Relaxed structures: C2/m Ni3Sn4(100) on P63mc MoN(10-11)

4 cells of Ni3Sn4(100) on 2 of MoN(10-11), with [010] along [11-2-3]; the film is strained by +3.0% and −0.5% in the plane and −0.9% along its normal. The learned potential PET-MAD placed the film on the substrate, for up to three pairs of terminations. DFT then relaxed up to 6 Å on each side of the interface, with the rest of the substrate held and the rest of the film rigid, and the same atoms of each slab alone.

The interface (64 Mo, 64 N, 24 Ni and 32 Sn atoms), relaxed in r2SCAN+rVV10:
184
Lattice="-2.8667 7.512 0 -8.6 -7.512 0 0 0 40.32" pbc="T T F"
N -10.038 -0.766 7.427
N -7.167 -0.763 7.424
N -4.305 -0.766 7.427
N -1.433 -0.763 7.424
Mo -7.174 -6.101 7.857
N -7.165 -3.945 7.921
Mo -8.6 -2.191 7.869
Mo -5.739 -2.181 7.856
Mo -2.866 -2.191 7.869
Mo -7.161 1.41 7.861
Mo -4.308 1.411 7.857
Mo -1.427 1.41 7.861
N -7.168 3.567 7.92
N -4.298 3.567 7.921
N -1.434 3.567 7.92
Mo -2.873 5.331 7.856
N -8.597 -6.669 9.31
N -5.731 0.843 9.31
N -8.605 0.864 9.291
N -2.871 0.864 9.291
Mo -8.605 -4.544 9.364
Mo -5.729 -4.538 9.37
Mo -5.738 2.968 9.364
Mo -2.862 2.974 9.37
Mo -9.997 -0.802 9.54
Mo -7.202 -0.802 9.539
Mo -4.264 -0.802 9.54
Mo -1.469 -0.802 9.539
N -8.601 -2.407 9.931
N -5.733 -2.365 9.876
N -2.868 -2.407 9.931
N -2.866 5.147 9.876
N -7.171 -4.847 11.047
N -4.304 2.665 11.047
N -7.169 2.624 11.057
N -1.436 2.624 11.057
Mo -8.566 -6.44 11.522
Mo -10.116 -2.747 11.535
Mo -7.089 -2.73 11.537
Mo -4.382 -2.747 11.535
Mo -8.652 1.056 11.503
Mo -5.699 1.072 11.522
Mo -2.919 1.056 11.503
Mo -4.222 4.782 11.537
N -10.037 -0.599 11.729
N -7.167 -0.562 11.722
N -4.304 -0.599 11.729
N -1.434 -0.562 11.722
N -8.6 -3.282 12.948
N -5.733 4.23 12.948
N -5.733 -3.416 13.064
N -2.867 4.096 13.064
Mo -7.282 -4.959 13.232
Mo -5.733 -1.248 13.181
Mo -7.051 2.552 13.232
Mo -4.416 2.552 13.232
Mo -1.318 2.552 13.232
Mo -2.867 6.264 13.181
Mo -8.6 -1.186 13.305
Mo -2.867 -1.186 13.305
N -8.6 1.019 13.567
N -2.867 1.019 13.567
N -8.6 -6.625 13.685
N -5.733 0.887 13.685
N -10.032 -1.643 14.809
N -7.168 -1.643 14.809
N -4.299 -1.643 14.809
N -4.301 5.869 14.809
Mo -8.6 -3.301 15.168
Mo -5.733 -3.186 15.245
Mo -9.918 0.526 15.195
Mo -7.282 0.526 15.195
Mo -4.184 0.526 15.195
Mo -1.549 0.526 15.195
Mo -5.733 4.211 15.168
Mo -2.867 4.326 15.245
N -7.168 -4.851 15.431
N -7.165 2.661 15.431
N -4.301 2.661 15.431
N -1.432 2.661 15.431
N -5.722 -0.053 16.679
N -2.863 7.458 16.661
N -8.592 -0.139 16.776
N -2.86 -0.145 16.752
Mo -8.582 -5.471 16.933
Mo -10.114 -1.723 16.937
Mo -4.377 -1.731 16.939
Mo -8.616 2.029 16.902
Mo -5.718 2.042 16.928
Mo -2.868 2.021 16.895
Mo -7.049 -1.688 16.959
Mo -4.189 5.792 16.951
N -8.59 -3.27 17.319
N -5.727 -3.337 17.402
N -5.722 4.237 17.366
N -2.858 4.164 17.398
N -7.182 -5.85 18.505
N -7.18 1.689 18.499
N -4.313 1.654 18.503
N -1.417 1.673 18.481
Mo -8.613 -7.45 18.887
Mo -8.585 0.116 18.948
Mo -5.784 0.067 18.871
Mo -2.852 0.109 18.931
Mo -9.956 -3.644 19
Mo -7.227 -3.63 18.975
Mo -4.294 3.868 19.05
Mo -4.281 -3.627 19.054
N -4.293 -1.514 19.139
N -4.278 5.966 19.14
N -10.011 -1.539 19.163
N -7.189 -1.546 19.171
N -5.75 -4.204 20.418
N -5.728 3.23 20.39
N -2.823 3.25 20.407
N -8.579 -4.27 20.489
Mo -7.098 -5.891 20.579
Mo -5.68 -2.107 20.629
Mo -2.89 -2.091 20.648
Mo -1.457 1.525 20.592
Mo -7.204 1.562 20.636
Mo -4.185 1.554 20.624
Mo -2.852 5.361 20.626
Mo -8.603 -2.1 20.706
N -8.554 -7.432 20.944
N -5.697 0.131 20.938
N -2.829 0.053 20.992
N -8.605 0.087 21.071
Ni -8.646 -4.449 22.348
Ni -10.066 -0.396 22.308
Ni -5.62 0.606 22.698
Ni -4.232 -2.297 22.898
Sn -6.696 -1.708 23.143
Sn -1.815 4.639 23.095
Sn -0.765 0.787 23.262
Sn -7.295 2.62 23.271
Sn -4.674 5.244 23.325
Sn -3.797 1.794 23.911
Sn -8.889 -0.094 24.447
Sn -7.428 -4.182 24.478
Ni -2.753 6.458 24.749
Ni -1.344 2.744 24.828
Ni -5.129 -3.128 25.013
Ni -6.433 0.725 24.979
Ni -3.512 3.994 25.347
Ni -2.097 0.294 25.485
Ni -7.208 -1.736 25.652
Sn -4.452 -0.786 25.687
Ni -8.518 2.034 25.754
Sn -5.943 3.117 25.981
Sn -9.668 -2.559 26.153
Sn -8.277 -6.412 26.26
Sn -4.064 5.915 27.06
Sn -2.585 2.213 27.156
Sn -7.434 0.297 27.338
Sn -6.07 -3.418 27.37
Ni -6.72 -5.832 28.077
Ni -8.153 -2.076 28.077
Ni -3.136 -0.198 28.077
Ni -4.57 3.558 28.077
Sn -8.757 -4.453 28.934
Sn -3.74 -2.575 28.934
Sn -10.19 -0.697 28.934
Sn -5.173 1.181 28.934
Sn -6.747 -1.554 30.114
Sn -1.73 0.324 30.114
Sn -8.18 2.202 30.114
Sn -3.163 4.08 30.114
Ni -7.765 -6.225 30.554
Ni -9.198 -2.469 30.554
Ni -4.182 -0.591 30.554
Ni -5.615 3.165 30.554
Ni -4.951 -3.026 31.25
Ni -6.384 0.73 31.25
Ni -1.368 2.608 31.25
Ni -2.801 6.364 31.25
Sn -7.415 -3.948 32.051
Sn -2.399 -2.07 32.051
Sn -8.849 -0.192 32.051
Sn -3.832 1.686 32.051
Sn -8.818 -6.622 32.959
Sn -10.251 -2.866 32.959
Sn -5.235 -0.988 32.959
Sn -6.668 2.768 32.959

The strained slab of C2/m Ni3Sn4(100) alone (24 Ni and 32 Sn atoms), relaxed in r2SCAN+rVV10:
56
Lattice="-2.8667 7.512 0 -8.6 -7.512 0 0 0 25.6" pbc="T T F"
Sn -8.026 -2.112 7.346
Ni -7.172 0.208 7.893
Ni -9.186 -4.391 7.966
Sn -4.697 0.7 8.534
Sn -7.607 2.562 8.502
Sn -3.157 3.297 8.475
Sn -0.953 0.704 8.616
Ni -6.058 -1.539 9.026
Ni -9.89 -2.523 9.183
Sn -2.465 -2.112 9.451
Sn -9.029 -0.155 9.546
Sn -7.4 -3.922 9.662
Ni -4.853 -3.152 10.328
Ni -6.551 0.627 10.314
Ni -1.373 2.685 10.343
Ni -2.865 6.487 10.255
Ni -2.109 0.177 10.942
Ni -8.635 2.002 11.001
Ni -3.512 4.044 10.966
Ni -7.203 -1.75 11.086
Sn -4.58 -0.727 11.327
Sn -5.851 2.884 11.306
Sn -8.235 -6.317 11.52
Sn -9.712 -2.581 11.631
Sn -2.65 2.146 12.513
Sn -4.025 5.949 12.612
Sn -6.071 -3.477 12.665
Sn -7.555 0.302 12.687
Ni -6.743 -5.849 13.462
Ni -8.176 -2.093 13.462
Ni -3.16 -0.215 13.462
Ni -4.593 3.541 13.462
Sn -8.78 -4.47 14.319
Sn -3.763 -2.592 14.319
Sn -10.213 -0.714 14.319
Sn -5.197 1.164 14.319
Sn -6.77 -1.571 15.499
Sn -1.753 0.307 15.499
Sn -8.203 2.185 15.499
Sn -3.187 4.063 15.499
Ni -7.788 -6.242 15.939
Ni -9.222 -2.486 15.939
Ni -4.205 -0.608 15.939
Ni -5.638 3.148 15.939
Ni -4.974 -3.043 16.635
Ni -6.407 0.713 16.635
Ni -1.391 2.591 16.635
Ni -2.824 6.347 16.635
Sn -7.438 -3.965 17.437
Sn -2.422 -2.087 17.437
Sn -8.872 -0.209 17.437
Sn -3.855 1.669 17.437
Sn -8.841 -6.639 18.344
Sn -10.274 -2.883 18.344
Sn -5.258 -1.005 18.344
Sn -6.691 2.751 18.344

The interface (64 Mo, 64 N, 24 Ni and 32 Sn atoms), relaxed in r2SCAN+rVV10:
184
Lattice="-2.8667 7.512 0 -8.6 -7.512 0 0 0 40.32" pbc="T T F"
N -10.038 -0.766 7.392
N -7.167 -0.763 7.39
N -4.305 -0.766 7.392
N -1.433 -0.763 7.39
Mo -7.174 -6.101 7.822
Mo -8.6 -2.191 7.834
Mo -5.739 -2.181 7.821
Mo -2.866 -2.191 7.834
Mo -7.161 1.41 7.826
Mo -4.308 1.411 7.822
Mo -1.427 1.41 7.826
Mo -2.873 5.331 7.821
N -7.165 -3.945 7.887
N -7.168 3.567 7.885
N -4.298 3.567 7.887
N -1.434 3.567 7.885
N -8.597 -6.669 9.275
Mo -8.605 -4.544 9.329
Mo -5.729 -4.538 9.335
N -5.731 0.843 9.275
N -8.605 0.864 9.256
N -2.871 0.864 9.256
Mo -5.738 2.968 9.329
Mo -2.862 2.974 9.335
Mo -9.997 -0.802 9.505
Mo -7.202 -0.802 9.504
Mo -4.264 -0.802 9.505
Mo -1.469 -0.802 9.504
N -5.733 -2.365 9.841
N -2.866 5.147 9.841
N -8.601 -2.407 9.897
N -2.868 -2.407 9.897
N -7.171 -4.847 11.012
N -7.169 2.624 11.022
N -1.436 2.624 11.022
N -4.304 2.665 11.012
Mo -8.566 -6.44 11.487
Mo -10.116 -2.747 11.5
Mo -7.089 -2.73 11.502
Mo -4.382 -2.747 11.5
Mo -8.652 1.056 11.468
Mo -5.699 1.072 11.487
Mo -2.919 1.056 11.468
Mo -4.222 4.782 11.502
N -10.037 -0.599 11.695
N -7.167 -0.562 11.687
N -4.304 -0.599 11.695
N -1.434 -0.562 11.687
N -8.6 -3.282 12.913
N -5.733 4.23 12.913
N -5.733 -3.416 13.029
N -2.867 4.096 13.029
Mo -5.733 -1.248 13.147
Mo -2.867 6.264 13.147
Mo -7.282 -4.959 13.197
Mo -7.051 2.552 13.197
Mo -4.416 2.552 13.197
Mo -1.318 2.552 13.197
Mo -8.6 -1.186 13.27
Mo -2.867 -1.186 13.27
N -8.6 1.019 13.532
N -2.867 1.019 13.532
N -8.6 -6.625 13.65
N -5.733 0.887 13.65
N -10.032 -1.643 14.774
N -7.168 -1.643 14.774
N -4.299 -1.643 14.774
N -4.301 5.869 14.774
Mo -8.6 -3.301 15.133
Mo -5.733 4.211 15.133
Mo -5.733 -3.186 15.21
Mo -9.918 0.526 15.16
Mo -7.282 0.526 15.16
Mo -4.184 0.526 15.16
Mo -1.549 0.526 15.16
Mo -2.867 4.326 15.21
N -7.168 -4.851 15.396
N -7.165 2.661 15.396
N -4.301 2.661 15.396
N -1.432 2.661 15.396
N -5.731 -0.067 16.615
N -2.868 7.453 16.642
N -8.601 -0.147 16.743
N -2.862 -0.142 16.75
Mo -8.64 -5.481 16.883
Mo -10.122 -1.715 16.911
Mo -7.067 -1.727 16.895
Mo -4.37 -1.737 16.894
Mo -8.572 2.024 16.862
Mo -5.751 2.026 16.87
Mo -2.833 2.031 16.875
Mo -4.204 5.782 16.914
N -8.601 -3.276 17.304
N -5.722 4.23 17.335
N -5.724 -3.343 17.357
N -2.861 4.166 17.36
N -7.17 -5.804 18.416
N -7.156 1.657 18.441
N -4.279 1.703 18.478
N -1.424 1.653 18.497
Mo -8.536 -7.415 18.878
Mo -8.662 0.093 18.901
Mo -5.673 0.119 18.853
Mo -2.888 0.116 18.93
Mo -10 -3.652 18.969
Mo -7.22 -3.634 18.96
Mo -4.268 -3.639 18.988
Mo -4.267 3.889 19.034
N -7.189 -1.492 19.072
N -4.267 -1.536 19.085
N -4.26 5.991 19.148
N -10.046 -1.556 19.164
N -5.734 -4.233 20.349
N -8.587 -4.292 20.381
N -5.721 3.25 20.366
N -2.84 3.251 20.439
Mo -7.045 -5.939 20.539
Mo -5.783 -2.114 20.517
Mo -7.192 1.534 20.536
Mo -8.537 -2.15 20.617
Mo -2.867 -2.107 20.584
Mo -4.241 1.527 20.605
Mo -1.479 1.539 20.607
Mo -2.855 5.348 20.683
N -8.54 -7.373 20.905
N -5.71 0.085 20.879
N -2.826 0.048 21.075
N -8.559 0.085 21.061
Sn -9.703 -3.624 22.667
Ni -2.185 -0.873 22.78
Sn -4.651 -1.928 22.895
Ni -8.55 0.883 22.886
Ni -7.145 -2.639 23
Sn -11.062 -0.001 22.968
Sn -6.056 1.909 23.014
Ni -3.563 2.815 23.113
Ni -1.323 1.605 23.911
Ni -2.898 5.269 23.928
Sn -7.383 -4.942 24.237
Ni -4.96 -4.152 24.174
Ni -6.299 -0.365 24.211
Sn -5.25 4.408 24.337
Sn -8.728 -1.266 24.434
Sn -3.75 0.56 24.356
Sn -2.348 3.317 25.603
Sn -0.945 -0.418 25.666
Sn -5.905 -2.361 25.767
Sn -7.348 1.398 25.762
Ni -8.847 -5.539 26.37
Ni -10.313 -1.797 26.376
Ni -5.2 0.079 26.481
Ni -6.656 3.831 26.456
Sn -8.27 -3.174 27.266
Sn -3.187 -1.297 27.276
Sn -9.702 0.584 27.255
Sn -4.598 2.479 27.259
Sn -5.281 -4.21 28.437
Sn -6.714 -0.454 28.437
Sn -1.697 1.425 28.437
Sn -3.131 5.181 28.437
Ni -7.785 -5.147 28.962
Ni -9.218 -1.391 28.962
Ni -4.202 0.487 28.962
Ni -5.635 4.243 28.962
Ni -7.072 -2.733 29.687
Ni -2.056 -0.855 29.687
Ni -8.506 1.023 29.687
Ni -3.489 2.901 29.687
Sn -9.557 -3.668 30.232
Sn -4.54 -1.79 30.232
Sn -10.99 0.088 30.232
Sn -5.973 1.966 30.232
Sn -6.73 -4.752 31.463
Sn -8.163 -0.996 31.463
Sn -3.147 0.882 31.463
Sn -4.58 4.638 31.463
Ni -6.04 -2.339 32.072
Ni -1.024 -0.461 32.072
Ni -7.474 1.417 32.072
Ni -2.457 3.295 32.072
Sn -9.171 -5.648 32.962
Sn -10.605 -1.892 32.962
Sn -5.588 -0.014 32.962
Sn -7.021 3.742 32.962

The strained slab of C2/m Ni3Sn4(100) alone (24 Ni and 32 Sn atoms), relaxed in r2SCAN+rVV10:
56
Lattice="-2.8667 7.512 0 -8.6 -7.512 0 0 0 24" pbc="T T F"
Sn -9.655 -3.784 6.928
Sn -4.638 -1.906 6.928
Sn -11.088 -0.028 6.928
Sn -6.071 1.85 6.928
Ni -7.018 -2.793 7.621
Ni -2.001 -0.915 7.621
Ni -8.451 0.963 7.621
Ni -3.435 2.841 7.621
Ni -4.874 -4.14 8.248
Ni -6.307 -0.384 8.248
Ni -1.29 1.494 8.248
Ni -2.724 5.25 8.248
Sn -7.401 -5.092 8.543
Sn -8.834 -1.336 8.543
Sn -3.817 0.542 8.543
Sn -5.251 4.298 8.543
Sn -5.839 -2.36 9.906
Sn -0.822 -0.482 9.906
Sn -7.272 1.396 9.906
Sn -2.255 3.274 9.906
Ni -8.788 -5.595 10.662
Ni -10.221 -1.839 10.662
Ni -5.205 0.039 10.662
Ni -6.638 3.795 10.662
Sn -8.168 -3.193 11.468
Sn -3.152 -1.315 11.468
Sn -9.602 0.563 11.468
Sn -4.585 2.441 11.468
Sn -5.241 -4.24 12.652
Sn -6.674 -0.484 12.652
Sn -1.658 1.393 12.652
Sn -3.091 5.15 12.652
Ni -7.745 -5.178 13.177
Ni -9.179 -1.422 13.177
Ni -4.162 0.456 13.177
Ni -5.595 4.212 13.177
Ni -7.033 -2.764 13.902
Ni -2.016 -0.886 13.902
Ni -8.466 0.992 13.902
Ni -3.45 2.87 13.902
Sn -9.517 -3.699 14.447
Sn -4.501 -1.821 14.447
Sn -10.951 0.057 14.447
Sn -5.934 1.935 14.447
Sn -6.69 -4.783 15.678
Sn -8.124 -1.027 15.678
Sn -3.107 0.851 15.678
Sn -4.54 4.607 15.678
Ni -6.001 -2.37 16.287
Ni -0.984 -0.492 16.287
Ni -7.434 1.386 16.287
Ni -2.418 3.264 16.287
Sn -9.132 -5.679 17.177
Sn -10.565 -1.923 17.177
Sn -5.549 -0.045 17.177
Sn -6.982 3.711 17.177

The interface (64 Mo, 64 N, 24 Ni and 32 Sn atoms), relaxed in r2SCAN+rVV10:
184
Lattice="-2.8667 7.512 0 -8.6 -7.512 0 0 0 40.32" pbc="T T F"
N -10.038 -0.766 7.398
N -7.167 -0.763 7.396
N -4.305 -0.766 7.398
N -1.433 -0.763 7.396
Mo -7.174 -6.101 7.828
Mo -8.6 -2.191 7.84
Mo -5.739 -2.181 7.827
Mo -2.866 -2.191 7.84
Mo -7.161 1.41 7.832
Mo -4.308 1.411 7.828
Mo -1.427 1.41 7.832
Mo -2.873 5.331 7.827
N -7.165 -3.945 7.893
N -7.168 3.567 7.891
N -4.298 3.567 7.893
N -1.434 3.567 7.891
N -8.597 -6.669 9.281
Mo -8.605 -4.544 9.335
Mo -5.729 -4.538 9.341
N -5.731 0.843 9.281
N -8.605 0.864 9.262
N -2.871 0.864 9.262
Mo -5.738 2.968 9.335
Mo -2.862 2.974 9.341
Mo -9.997 -0.802 9.511
Mo -7.202 -0.802 9.51
Mo -4.264 -0.802 9.511
Mo -1.469 -0.802 9.51
N -5.733 -2.365 9.847
N -2.866 5.147 9.847
N -8.601 -2.407 9.903
N -2.868 -2.407 9.903
N -7.171 -4.847 11.018
N -7.169 2.624 11.028
N -1.436 2.624 11.028
N -4.304 2.665 11.018
Mo -8.566 -6.44 11.493
Mo -10.116 -2.747 11.506
Mo -7.089 -2.73 11.508
Mo -4.382 -2.747 11.506
Mo -8.652 1.056 11.474
Mo -5.699 1.072 11.493
Mo -2.919 1.056 11.474
Mo -4.222 4.782 11.508
N -10.037 -0.599 11.701
N -7.167 -0.562 11.694
N -4.304 -0.599 11.701
N -1.434 -0.562 11.694
N -8.6 -3.282 12.919
N -5.733 4.23 12.919
N -5.733 -3.416 13.035
N -2.867 4.096 13.035
Mo -7.282 -4.959 13.203
Mo -5.733 -1.248 13.153
Mo -7.051 2.552 13.203
Mo -4.416 2.552 13.203
Mo -1.318 2.552 13.203
Mo -2.867 6.264 13.153
Mo -8.6 -1.186 13.276
Mo -2.867 -1.186 13.276
N -8.6 1.019 13.538
N -2.867 1.019 13.538
N -8.6 -6.625 13.656
N -5.733 0.887 13.656
N -10.032 -1.643 14.78
N -7.168 -1.643 14.78
N -4.299 -1.643 14.78
N -4.301 5.869 14.78
Mo -8.6 -3.301 15.139
Mo -5.733 4.211 15.139
Mo -5.733 -3.186 15.216
Mo -9.918 0.526 15.166
Mo -7.282 0.526 15.166
Mo -4.184 0.526 15.166
Mo -1.549 0.526 15.166
Mo -2.867 4.326 15.216
N -7.168 -4.851 15.403
N -7.165 2.661 15.403
N -4.301 2.661 15.403
N -1.432 2.661 15.403
N -5.734 -0.052 16.639
N -2.86 -0.149 16.721
N -2.871 7.456 16.672
N -8.597 -0.144 16.76
Mo -8.65 -5.48 16.895
Mo -10.126 -1.718 16.909
Mo -7.056 -1.722 16.909
Mo -4.387 -1.718 16.909
Mo -8.546 2.03 16.875
Mo -5.785 2.037 16.894
Mo -2.819 2.026 16.872
Mo -4.202 5.784 16.91
N -8.596 -3.256 17.323
N -5.731 4.243 17.325
N -5.717 -3.347 17.365
N -2.853 4.164 17.364
N -7.162 -5.798 18.44
N -4.295 1.719 18.438
N -7.159 1.655 18.506
N -1.44 1.664 18.494
Mo -8.535 -7.384 18.925
Mo -8.675 0.123 18.929
Mo -5.651 0.109 18.883
Mo -2.946 0.101 18.885
Mo -10.026 -3.626 18.983
Mo -7.167 -3.607 18.985
Mo -4.26 -3.626 18.988
Mo -4.301 3.887 18.994
N -10.049 -1.535 19.136
N -7.13 -1.493 19.112
N -4.306 -1.546 19.099
N -4.287 6.003 19.142
N -8.597 -4.272 20.305
N -5.709 -4.224 20.424
N -5.726 3.23 20.39
Mo -1.525 1.558 20.548
N -2.85 3.284 20.459
Mo -7.088 -5.884 20.566
Mo -8.575 -2.094 20.579
Mo -5.748 -2.115 20.614
Mo -2.814 -2.093 20.645
Mo -7.215 1.526 20.566
Mo -4.218 1.554 20.594
Mo -2.878 5.352 20.651
N -5.719 0.118 20.933
N -2.843 0.05 20.944
N -8.615 -7.387 20.961
N -8.589 0.095 21.077
Sn -4.357 -0.784 22.648
Sn -5.774 3.002 22.686
Sn -9.668 -2.983 22.817
Sn -8.195 -6.761 22.986
Ni -8.777 -0.437 22.954
Ni -7.516 -4.352 23.267
Ni -5.131 5.293 23.258
Ni -3.879 1.524 23.494
Sn -6.839 -1.917 23.811
Sn -8.215 1.955 24.003
Sn -1.906 0.078 24.3
Sn -3.281 3.843 24.291
Sn -3.834 -2.821 25.322
Sn -10.219 -1.006 25.287
Sn -8.855 -4.696 25.394
Sn -5.337 0.86 25.388
Ni -7.769 -0.095 25.573
Ni -6.331 -3.768 25.658
Ni -2.797 1.853 25.895
Ni -4.216 5.618 25.872
Ni -5.666 -1.404 26.61
Ni -0.585 0.505 26.625
Ni -7.122 2.365 26.591
Ni -2.048 4.267 26.66
Sn -8.088 -2.297 27.105
Sn -9.52 1.417 27.08
Sn -4.58 3.328 27.148
Sn -3.123 -0.442 27.169
Sn -5.221 -3.365 28.308
Sn -6.654 0.391 28.308
Sn -1.637 2.269 28.308
Sn -3.071 6.025 28.308
Ni -8.181 -6.615 29.097
Ni -9.615 -2.86 29.097
Ni -4.598 -0.982 29.097
Ni -6.031 2.774 29.097
Sn -7.564 -4.234 29.895
Sn -8.997 -0.478 29.895
Sn -3.981 1.4 29.895
Sn -5.414 5.156 29.895
Sn -5.934 -1.479 31.245
Sn -0.917 0.399 31.245
Sn -7.367 2.277 31.245
Sn -2.351 4.155 31.245
Ni -8.488 -2.438 31.527
Ni -3.472 -0.56 31.527
Ni -9.922 1.318 31.527
Ni -4.905 3.196 31.527
Ni -6.346 -3.784 32.143
Ni -7.779 -0.028 32.143
Ni -2.762 1.85 32.143
Ni -4.196 5.606 32.143
Sn -8.72 -4.666 32.956
Sn -3.703 -2.788 32.956
Sn -10.153 -0.91 32.956
Sn -5.137 0.968 32.956

The strained slab of C2/m Ni3Sn4(100) alone (24 Ni and 32 Sn atoms), relaxed in r2SCAN+rVV10:
56
Lattice="-2.8667 7.512 0 -8.6 -7.512 0 0 0 24" pbc="T T F"
Sn -7.935 -6.197 6.863
Sn -9.369 -2.441 6.864
Sn -4.352 -0.563 6.864
Sn -5.785 3.193 6.864
Ni -7.453 -3.856 7.703
Ni -2.436 -1.978 7.703
Ni -8.886 -0.1 7.703
Ni -3.869 1.778 7.703
Sn -6.74 -1.426 8.33
Sn -1.724 0.453 8.33
Sn -8.174 2.33 8.33
Sn -3.157 4.208 8.33
Sn -8.923 -4.376 9.588
Sn -3.907 -2.498 9.588
Sn -10.357 -0.62 9.588
Sn -5.34 1.258 9.588
Ni -6.374 -3.438 10.03
Ni -7.808 0.318 10.03
Ni -2.791 2.196 10.03
Ni -4.224 5.952 10.03
Ni -5.697 -1.03 10.847
Ni -0.68 0.848 10.847
Ni -7.13 2.726 10.847
Ni -2.114 4.604 10.847
Sn -6.725 -5.712 11.338
Sn -8.159 -1.956 11.338
Sn -3.142 -0.078 11.338
Sn -4.575 3.678 11.338
Sn -5.256 -3.005 12.528
Sn -6.69 0.751 12.528
Sn -1.673 2.629 12.528
Sn -3.106 6.385 12.528
Ni -8.217 -6.255 13.318
Ni -9.65 -2.499 13.318
Ni -4.633 -0.621 13.318
Ni -6.067 3.135 13.318
Sn -7.599 -3.874 14.116
Sn -2.583 -1.996 14.116
Sn -9.033 -0.118 14.116
Sn -4.016 1.76 14.116
Sn -5.97 -1.119 15.465
Sn -0.953 0.759 15.465
Sn -7.403 2.637 15.465
Sn -2.386 4.515 15.465
Ni -7.09 -5.834 15.747
Ni -8.524 -2.078 15.747
Ni -3.507 -0.2 15.747
Ni -4.94 3.556 15.747
Ni -6.381 -3.424 16.364
Ni -7.814 0.332 16.364
Ni -2.798 2.21 16.364
Ni -4.231 5.966 16.364
Sn -8.755 -4.305 17.177
Sn -3.739 -2.427 17.177
Sn -10.189 -0.549 17.177
Sn -5.172 1.329 17.177
